Relaxed structures from a DFT study of the reaction CCO* → CO* + C* on Ir(111) precovered with 3.9 CO per nm²

They can include metastable forms and reference structures, such as a clean host or a free molecule. Learned potentials proposed many of the starting structures, and made any amorphous part.

A slab (C4Ir96O4), relaxed in rev-vdW-DF2 with the first 64 atoms held:
104
Lattice="10.9144 0 0 -5.4572 9.4522 0 0 0 27.5" pbc="T T F"
Ir 1.364 0.788 6
Ir 4.093 0.788 6
Ir 6.822 0.788 6
Ir 9.55 0.788 6
Ir 0 3.151 6
Ir 2.729 3.151 6
Ir 5.457 3.151 6
Ir 8.186 3.151 6
Ir -1.364 5.514 6
Ir 1.364 5.514 6
Ir 4.093 5.514 6
Ir 6.822 5.514 6
Ir -2.729 7.877 6
Ir 0 7.877 6
Ir 2.729 7.877 6
Ir 5.457 7.877 6
Ir 0 0 8.228
Ir 2.729 0 8.228
Ir 5.457 0 8.228
Ir 8.186 0 8.228
Ir -1.364 2.363 8.228
Ir 1.364 2.363 8.228
Ir 4.093 2.363 8.228
Ir 6.822 2.363 8.228
Ir -2.729 4.726 8.228
Ir 0 4.726 8.228
Ir 2.729 4.726 8.228
Ir 5.457 4.726 8.228
Ir -4.093 7.089 8.228
Ir -1.364 7.089 8.228
Ir 1.364 7.089 8.228
Ir 4.093 7.089 8.228
Ir 0 1.575 10.456
Ir 2.729 1.575 10.456
Ir 5.457 1.575 10.456
Ir 8.186 1.575 10.456
Ir -1.364 3.938 10.456
Ir 1.364 3.938 10.456
Ir 4.093 3.938 10.456
Ir 6.822 3.938 10.456
Ir -2.729 6.301 10.456
Ir 0 6.301 10.456
Ir 2.729 6.301 10.456
Ir 5.457 6.301 10.456
Ir -4.093 8.665 10.456
Ir -1.364 8.665 10.456
Ir 1.364 8.665 10.456
Ir 4.093 8.665 10.456
Ir 1.364 0.788 12.684
Ir 4.093 0.788 12.684
Ir 6.822 0.788 12.684
Ir 9.55 0.788 12.684
Ir 0 3.151 12.684
Ir 2.729 3.151 12.684
Ir 5.457 3.151 12.684
Ir 8.186 3.151 12.684
Ir -1.364 5.514 12.684
Ir 1.364 5.514 12.684
Ir 4.093 5.514 12.684
Ir 6.822 5.514 12.684
Ir -2.729 7.877 12.684
Ir 0 7.877 12.684
Ir 2.729 7.877 12.684
Ir 5.457 7.877 12.684
Ir 5.477 0.009 14.933
Ir 1.366 2.363 14.887
Ir 4.111 2.359 14.9
Ir 6.818 2.351 14.911
Ir 9.543 2.37 14.909
Ir -0.012 4.719 14.906
Ir 2.732 4.729 14.899
Ir 5.47 4.732 14.906
Ir 8.192 4.713 14.905
Ir -1.355 7.088 14.895
Ir 1.369 7.097 14.906
Ir 4.104 7.084 14.905
Ir 6.814 7.073 14.906
Ir -2.714 9.447 14.892
Ir 2.717 9.445 14.913
Ir 5.451 9.447 14.892
Ir 0.029 1.555 17.066
Ir 2.71 1.567 17.07
Ir 8.214 1.569 17.067
Ir 1.391 3.925 17.066
Ir 4.079 3.944 17.055
Ir 6.836 3.935 17.06
Ir -2.704 6.312 17.068
Ir 0.002 6.297 17.062
Ir 2.732 6.267 17.06
Ir -1.387 8.648 17.067
Ir -4.075 8.675 17.061
Ir 4.126 8.681 17.067
Ir 5.449 1.595 17.298
Ir -1.346 3.934 17.311
Ir 5.468 6.301 17.312
Ir 1.392 8.632 17.299
C 5.373 1.747 19.136
C 1.49 8.477 19.136
C -1.352 3.928 19.156
C 5.473 6.291 19.157
O 5.323 1.843 20.287
O -1.354 3.924 20.311
O 5.479 6.284 20.312
O 1.552 8.375 20.286
